Relaxed structures: I41/amd MoB(001) on Ia-3 AgSbF6(100)

9 cells of MoB(001) on 1 of AgSbF6(100), with [100] along [001]; the film is strained by +2.6% and +2.6% in the plane and −1.6% along its normal. The learned potential PET-MAD placed the film on the substrate, for up to three pairs of terminations. DFT then relaxed up to 6 Å on each side of the interface, with the rest of the substrate held and the rest of the film rigid, and the same atoms of each slab alone.

The interface (16 Ag, 54 B, 96 F, 54 Mo and 16 Sb atoms), relaxed in r2SCAN+rVV10:
236
Lattice="9.5874 0 0 0 9.5874 0 0 0 44.8" pbc="T T F"
Ag 7.085 2.76 7.115
F 8.573 4.522 7.081
F 5.803 5.048 7.067
Ag 7.288 6.815 7.144
F 3.6 0.522 7.155
F 1.197 9.054 7.161
F 9.157 1.594 7.383
F 5.216 7.994 7.365
F 4.161 3.137 7.565
F 0.634 6.43 7.56
F 6.161 0.838 7.785
F 8.225 8.738 7.79
F 1.476 3.79 7.891
F 3.311 5.788 7.898
Sb 0.107 0.149 8.508
Sb 4.688 9.434 8.503
Sb 4.628 4.653 8.57
Sb 0.164 4.925 8.575
F 1.503 1.18 9.274
F 6.129 3.644 9.252
F 8.264 5.944 9.273
F 3.296 8.403 9.273
F 8.998 3.462 9.543
F 5.382 6.12 9.535
F 4.327 1.299 9.688
F 0.467 8.282 9.688
F 8.48 0.787 9.848
F 5.905 8.799 9.84
F 3.61 4.159 10.09
F 1.195 5.427 10.084
Ag 2.613 2.215 11.132
Ag 7.347 2.514 11.082
Ag 7.018 7.061 11.087
Ag 2.176 7.374 11.135
F 1.093 0.587 11.99
F 5.887 4.206 11.99
F 8.494 5.381 11.99
F 3.7 9 11.99
F 5.381 1.442 12.338
F 0.587 3.352 12.338
F 4.206 6.236 12.338
F 9 8.146 12.338
F 8.146 1.093 12.844
F 3.352 3.7 12.844
F 1.442 5.887 12.844
F 6.236 8.494 12.844
Sb 0 0 13.431
Sb 4.794 0 13.431
Sb 0 4.794 13.431
Sb 4.794 4.794 13.431
F 3.352 1.093 14.019
F 8.146 3.7 14.019
F 6.236 5.887 14.019
F 1.442 8.494 14.019
F 0.587 1.442 14.525
F 5.381 3.352 14.525
F 9 6.236 14.525
F 4.207 8.146 14.525
F 5.887 0.587 14.873
F 1.093 4.207 14.873
F 3.7 5.381 14.873
F 8.494 9 14.873
Ag 2.397 2.397 15.828
Ag 7.191 2.397 15.828
Ag 2.397 7.191 15.828
Ag 7.191 7.191 15.828
F 3.7 0.587 16.783
F 8.494 4.206 16.783
F 5.887 5.381 16.783
F 1.093 9 16.783
F 9 1.442 17.132
F 4.207 3.352 17.132
F 0.587 6.236 17.132
F 5.381 8.146 17.132
F 6.236 1.093 17.638
F 1.442 3.7 17.638
F 3.352 5.887 17.638
F 8.146 8.494 17.638
Sb 0 0 18.225
Sb 4.794 0 18.225
Sb 0 4.794 18.225
Sb 4.794 4.794 18.225
F 1.442 1.093 18.812
F 6.236 3.7 18.812
F 8.146 5.887 18.812
F 3.352 8.494 18.812
F 4.206 1.442 19.319
F 9 3.352 19.319
F 5.381 6.236 19.319
F 0.587 8.146 19.319
F 8.494 0.587 19.667
F 3.7 4.207 19.667
F 1.093 5.381 19.667
F 5.887 9 19.667
Ag 7.139 2.405 20.574
Ag 7.148 7.112 20.643
Ag 2.276 2.596 20.675
Ag 2.497 7.049 20.674
F 0.891 0.809 21.364
F 3.934 8.789 21.397
F 8.864 8.284 21.827
F 5.476 1.332 21.956
F 0.284 3.543 21.971
F 4.522 5.991 21.953
F 6.182 3.961 22.237
F 8.28 5.605 22.195
F 8.011 1.228 22.487
F 1.31 5.959 22.541
F 3.575 3.555 22.637
F 6.388 8.415 22.565
Sb 9.506 0.142 22.85
Sb 4.85 9.434 22.929
F 1.438 8.598 23.12
F 3.285 0.906 23.216
Sb 9.58 4.835 23.343
Sb 4.875 4.753 23.361
F 0.697 1.553 23.845
F 4.085 7.978 23.87
F 6.116 5.907 24.185
F 8.357 3.734 24.268
F 1.377 4.044 24.366
F 3.486 5.523 24.381
F 8.755 9.14 24.494
F 5.577 0.426 24.596
F 9.271 6.219 24.647
F 5.249 3.438 24.737
Ag 2.604 1.893 25.133
Ag 2.128 7.886 25.136
B 3.971 1.708 26.907
B 7.182 1.701 26.926
B 7.174 4.893 26.943
B 0.781 8.07 26.915
B 7.168 8.075 26.928
B 0.766 1.709 26.965
B 0.801 4.884 27.009
B 3.959 4.899 27.009
B 3.994 8.069 26.969
Mo 5.583 0.094 27.244
Mo 5.564 3.317 27.243
Mo 2.38 0.097 27.349
Mo 8.763 0.094 27.262
Mo 8.763 3.286 27.3
Mo 5.583 6.496 27.31
Mo 8.782 6.464 27.265
Mo 2.364 3.341 27.404
Mo 2.395 6.441 27.406
Mo 7.17 1.691 29.144
Mo 7.172 8.092 29.146
Mo 0.755 1.687 29.183
Mo 3.995 1.696 29.158
Mo 0.755 4.893 29.213
Mo 4.007 4.884 29.212
Mo 7.171 4.886 29.16
Mo 0.768 8.085 29.162
Mo 4.005 8.095 29.183
B 2.38 0.098 29.786
B 5.585 0.1 29.793
B 8.76 0.095 29.793
B 2.376 3.292 29.815
B 5.588 3.287 29.801
B 8.761 3.286 29.805
B 2.386 6.487 29.816
B 5.585 6.493 29.806
B 8.757 6.492 29.799
B 0.778 0.089 30.849
B 3.981 0.105 30.848
B 7.173 0.098 30.84
B 7.172 3.287 30.844
B 7.173 6.491 30.843
B 0.776 3.285 30.87
B 3.98 3.279 30.861
B 0.779 6.501 30.862
B 3.983 6.495 30.87
Mo 2.382 1.687 31.536
Mo 5.579 1.691 31.537
Mo 8.763 1.689 31.539
Mo 5.586 4.889 31.546
Mo 8.759 4.891 31.545
Mo 2.377 8.094 31.537
Mo 5.583 8.092 31.54
Mo 8.766 8.089 31.537
Mo 2.379 4.891 31.551
Mo 0.782 0.097 33.295
Mo 3.978 0.097 33.295
Mo 7.173 0.097 33.295
Mo 0.782 3.292 33.295
Mo 3.978 3.292 33.295
Mo 7.173 3.292 33.295
Mo 0.782 6.488 33.295
Mo 3.978 6.488 33.295
Mo 7.173 6.488 33.295
B 2.379 1.695 33.97
B 5.575 1.695 33.97
B 8.771 1.695 33.97
B 2.379 4.89 33.97
B 5.575 4.89 33.97
B 8.771 4.89 33.97
B 2.379 8.086 33.97
B 5.575 8.086 33.97
B 8.771 8.086 33.97
B 2.378 0.095 35.058
B 5.574 0.095 35.058
B 8.769 0.095 35.058
B 2.378 3.291 35.058
B 5.574 3.291 35.058
B 8.769 3.291 35.058
B 2.378 6.487 35.058
B 5.574 6.487 35.058
B 8.769 6.487 35.058
Mo 0.782 1.693 35.653
Mo 3.978 1.693 35.653
Mo 7.173 1.693 35.653
Mo 0.782 4.889 35.653
Mo 3.978 4.889 35.653
Mo 7.173 4.889 35.653
Mo 0.782 8.085 35.653
Mo 3.978 8.085 35.653
Mo 7.173 8.085 35.653
Mo 2.378 0.097 37.531
Mo 5.574 0.097 37.531
Mo 8.77 0.097 37.531
Mo 2.378 3.293 37.531
Mo 5.574 3.293 37.531
Mo 8.77 3.293 37.531
Mo 2.378 6.489 37.531
Mo 5.574 6.489 37.531
Mo 8.77 6.489 37.531
B 0.782 1.698 37.855
B 3.978 1.698 37.855
B 7.173 1.698 37.855
B 0.782 4.894 37.855
B 3.978 4.894 37.855
B 7.173 4.894 37.855
B 0.782 8.09 37.855
B 3.978 8.09 37.855
B 7.173 8.09 37.855

The strained slab of I41/amd MoB(001) alone (54 B and 54 Mo atoms), relaxed in r2SCAN+rVV10:
108
Lattice="9.5874 0 0 0 9.5874 0 0 0 24" pbc="T T F"
B 0.787 1.713 6.521
B 3.983 1.713 6.521
B 7.179 1.713 6.521
B 0.787 4.909 6.521
B 3.983 4.909 6.521
B 7.179 4.909 6.521
B 0.787 8.105 6.521
B 3.983 8.105 6.521
B 7.179 8.105 6.521
Mo 2.385 0.115 6.909
Mo 5.581 0.115 6.909
Mo 8.777 0.115 6.909
Mo 2.385 3.311 6.909
Mo 5.581 3.311 6.909
Mo 8.777 3.311 6.909
Mo 2.385 6.507 6.909
Mo 5.581 6.507 6.909
Mo 8.777 6.507 6.909
Mo 0.787 1.713 8.752
Mo 3.983 1.713 8.752
Mo 7.179 1.713 8.752
Mo 0.787 4.909 8.752
Mo 3.983 4.909 8.752
Mo 7.179 4.909 8.752
Mo 0.787 8.105 8.752
Mo 3.983 8.105 8.752
Mo 7.179 8.105 8.752
B 2.385 0.115 9.386
B 5.581 0.115 9.386
B 8.777 0.115 9.386
B 2.385 3.311 9.386
B 5.581 3.311 9.386
B 8.777 3.311 9.386
B 2.385 6.507 9.386
B 5.581 6.507 9.386
B 8.777 6.507 9.386
B 0.787 0.115 10.439
B 3.983 0.115 10.439
B 7.179 0.115 10.439
B 0.787 3.311 10.439
B 3.983 3.311 10.439
B 7.179 3.311 10.439
B 0.787 6.507 10.439
B 3.983 6.507 10.439
B 7.179 6.507 10.439
Mo 2.385 1.713 11.117
Mo 5.581 1.713 11.117
Mo 8.777 1.713 11.117
Mo 2.385 4.909 11.117
Mo 5.581 4.909 11.117
Mo 8.777 4.909 11.117
Mo 2.385 8.105 11.117
Mo 5.581 8.105 11.117
Mo 8.777 8.105 11.117
Mo 0.788 0.115 12.875
Mo 3.983 0.115 12.875
Mo 7.179 0.115 12.875
Mo 0.788 3.311 12.875
Mo 3.983 3.311 12.875
Mo 7.179 3.311 12.875
Mo 0.788 6.507 12.875
Mo 3.983 6.507 12.875
Mo 7.179 6.507 12.875
B 2.385 1.713 13.551
B 5.581 1.713 13.551
B 8.776 1.713 13.551
B 2.385 4.909 13.551
B 5.581 4.909 13.551
B 8.776 4.909 13.551
B 2.385 8.105 13.551
B 5.581 8.105 13.551
B 8.776 8.105 13.551
B 2.384 0.113 14.638
B 5.58 0.113 14.638
B 8.775 0.113 14.638
B 2.384 3.309 14.638
B 5.58 3.309 14.638
B 8.775 3.309 14.638
B 2.384 6.505 14.638
B 5.58 6.505 14.638
B 8.775 6.505 14.638
Mo 0.788 1.712 15.234
Mo 3.983 1.712 15.234
Mo 7.179 1.712 15.234
Mo 0.788 4.907 15.234
Mo 3.983 4.907 15.234
Mo 7.179 4.907 15.234
Mo 0.788 8.103 15.234
Mo 3.983 8.103 15.234
Mo 7.179 8.103 15.234
Mo 2.384 0.116 17.112
Mo 5.58 0.116 17.112
Mo 8.776 0.116 17.112
Mo 2.384 3.311 17.112
Mo 5.58 3.311 17.112
Mo 8.776 3.311 17.112
Mo 2.384 6.507 17.112
Mo 5.58 6.507 17.112
Mo 8.776 6.507 17.112
B 0.788 1.717 17.435
B 3.983 1.717 17.435
B 7.179 1.717 17.435
B 0.788 4.913 17.435
B 3.983 4.913 17.435
B 7.179 4.913 17.435
B 0.788 8.108 17.435
B 3.983 8.108 17.435
B 7.179 8.108 17.435
